Relaxed structures from a DFT study of a vacancy of Hf next to interstitial H in HfSiO4 (I41/amd)

They can include metastable forms, forms that only their symmetry keeps from distorting, and reference structures, such as a clean host or a free molecule. Many lattices were held, and may come from another functional. Learned potentials proposed many of the starting structures, and made any amorphous part.

A supercell with the defect (1 H, 29 Hf, 120 O and 30 Si atoms, net moment 1 μB), relaxed in HSE06:
180
Lattice="9.8718 3.2906 8.9562 3.2906 -9.8718 -8.9562 -3.2906 9.8718 -8.9562" pbc="T T T"
O -0.008 0.44 -16.699
Si 0.001 1.667 -15.649
O 1.224 -1.64 -15.229
O 1.21 1.67 -14.569
Hf 3.334 1.639 -14.242
O 3.339 -0.411 -13.743
O -0.011 3.739 -13.086
Si 3.303 -1.645 -12.685
Hf -0.01 1.659 -12.685
O 2.079 -4.929 -12.277
O 2.073 1.633 -12.273
O 4.553 1.696 -12.173
O 4.506 -1.67 -11.594
O 2.083 -1.639 -11.617
Si 3.292 -4.934 -11.198
Hf -0.021 4.934 -11.196
Si 3.206 1.647 -11.145
O 0.003 0.439 -10.778
O 7.18 2.683 -10.765
O -0.005 2.864 -10.779
O 6.501 0.2 -10.561
O 3.309 -6.141 -10.113
O 3.278 -3.727 -10.11
O 3.306 0.421 -10.109
O 3.241 2.875 -10.111
Hf 3.29 -8.198 -9.681
Hf 3.301 -1.671 -9.701
Si 6.657 1.474 -9.668
Si 0.001 1.65 -9.696
Hf 3.293 4.953 -9.702
O 1.229 -1.641 -9.327
O 5.398 4.814 -9.334
O -1.222 4.941 -9.296
O 1.205 4.956 -9.297
O 5.341 -1.788 -9.244
O 5.393 1.774 -8.69
O 5.363 -4.932 -8.615
O 1.227 1.656 -8.629
O -1.225 8.182 -8.599
O 7.811 1.54 -8.523
Hf 3.29 -4.934 -8.206
Si 6.569 -1.69 -8.192
Hf 3.302 1.654 -8.197
Si -0.007 4.94 -8.214
Si 6.59 4.904 -8.225
O 3.295 -7.002 -7.79
O 3.248 -2.863 -7.778
O 3.301 -0.432 -7.792
O 3.286 3.722 -7.798
O 3.312 6.147 -7.815
O 6.549 6.132 -7.151
O 6.586 -2.877 -7.082
O 6.53 -0.447 -7.14
O -0.004 3.727 -7.133
O 6.614 3.715 -7.112
O 0 6.151 -7.129
Hf 6.588 -4.95 -6.707
Si 3.282 -1.644 -6.706
Hf 6.593 1.644 -6.699
Hf -0.019 1.654 -6.72
Si 3.292 4.939 -6.722
Hf 0 8.221 -6.723
O 2.067 -4.944 -6.304
O 4.501 -4.932 -6.291
O 2.078 1.641 -6.312
O 4.504 1.64 -6.324
O 8.663 1.649 -6.26
O 2.075 8.212 -6.337
O 4.502 8.205 -6.335
O 4.49 -1.658 -5.618
O 2.077 -1.633 -5.603
O 8.651 -1.617 -5.639
O 2.077 4.941 -5.644
O 4.503 4.93 -5.637
O 8.652 4.972 -5.618
Si 3.29 8.17 -5.269
Si 3.279 -4.93 -5.223
Hf 6.577 -1.656 -5.225
Si 3.29 1.638 -5.233
Si 9.881 1.66 -5.195
Hf -0.003 4.937 -5.225
Hf 6.579 4.936 -5.221
O -0.047 0.435 -4.852
O 6.606 -6.182 -4.777
O 6.573 -3.737 -4.8
O 6.567 0.429 -4.813
O 0.011 2.86 -4.821
O 6.572 2.856 -4.805
O 0.011 7.023 -4.821
O 6.574 7.02 -4.818
H 3.445 10.32 -4.312
O 9.877 -3.644 -4.177
O 3.284 0.419 -4.154
O 3.297 2.849 -4.151
O 3.278 7 -4.157
O 3.292 9.374 -4.151
O 3.253 -3.708 -4.147
O 9.878 0.448 -4.122
O 9.876 2.877 -4.128
Si 6.576 -4.946 -3.719
Hf 3.271 -1.647 -3.731
Hf 9.867 -1.626 -3.73
Si 0.003 1.634 -3.749
Si 6.574 1.64 -3.723
Hf 3.291 4.922 -3.733
Si 6.56 8.245 -3.741
O 0.769 -1.636 -3.375
O 5.323 -1.65 -3.316
O 7.765 -1.639 -3.332
O 1.214 4.939 -3.324
O 5.365 4.934 -3.319
O 7.789 4.938 -3.313
O 5.348 -4.932 -2.652
O 1.223 1.62 -2.676
O 7.792 1.645 -2.65
O 7.774 8.252 -2.657
O 7.773 -4.927 -2.621
O 5.356 1.632 -2.648
O 5.355 8.229 -2.647
Hf 9.896 -4.925 -2.329
Si 6.556 -1.641 -2.249
Hf 3.282 1.641 -2.241
Hf 9.872 1.65 -2.242
Si 6.575 4.937 -2.23
Hf 3.287 8.182 -2.198
O 9.862 -2.865 -1.85
O 3.213 -2.848 -1.857
O 3.202 -0.452 -1.852
O 9.874 -0.436 -1.825
O 3.283 3.701 -1.825
O 3.295 6.109 -1.836
O 6.568 -2.853 -1.167
O 6.565 -0.429 -1.171
O 6.573 3.72 -1.153
O 6.579 6.152 -1.152
O 6.478 10.322 -1.12
Si 3.249 -1.654 -0.751
Si 9.874 -1.661 -0.758
Hf 6.58 1.649 -0.721
Si 3.287 4.911 -0.739
Hf 6.565 8.226 -0.735
O 8.67 1.641 -0.356
O 2.07 1.655 -0.353
O 11.103 -4.931 -0.33
O 4.493 1.62 -0.331
O 4.509 8.131 -0.292
O 8.657 -1.656 0.318
O 11.087 -1.679 0.323
O 4.487 -1.642 0.301
O 4.498 4.916 0.344
O 8.663 4.939 0.343
Hf 6.578 -1.622 0.718
Si 3.272 1.636 0.738
Si 9.891 1.638 0.705
Hf 6.578 4.922 0.768
Hf 6.591 11.521 0.818
O 6.609 0.43 1.137
O 6.61 2.851 1.161
O 6.594 7.008 1.171
O 6.595 9.436 1.168
O 3.207 0.407 1.798
O 9.937 0.414 1.771
O 3.236 2.858 1.808
O 9.915 2.861 1.776
Hf 9.869 -1.665 2.221
Si 6.584 8.224 2.247
Si 6.585 1.636 2.275
O 5.363 4.938 2.652
O 7.782 4.938 2.655
O 5.251 1.591 3.147
O 7.872 1.575 3.245
O 7.798 8.251 3.326
Hf 9.835 1.65 3.596
Si 6.57 4.941 3.758
O 9.806 -0.425 4.116
O 6.54 3.838 4.909
O 8.106 2.024 6.239
O 8.688 4.964 6.316
Si 9.665 1.731 6.854
O 9.931 2.893 7.928
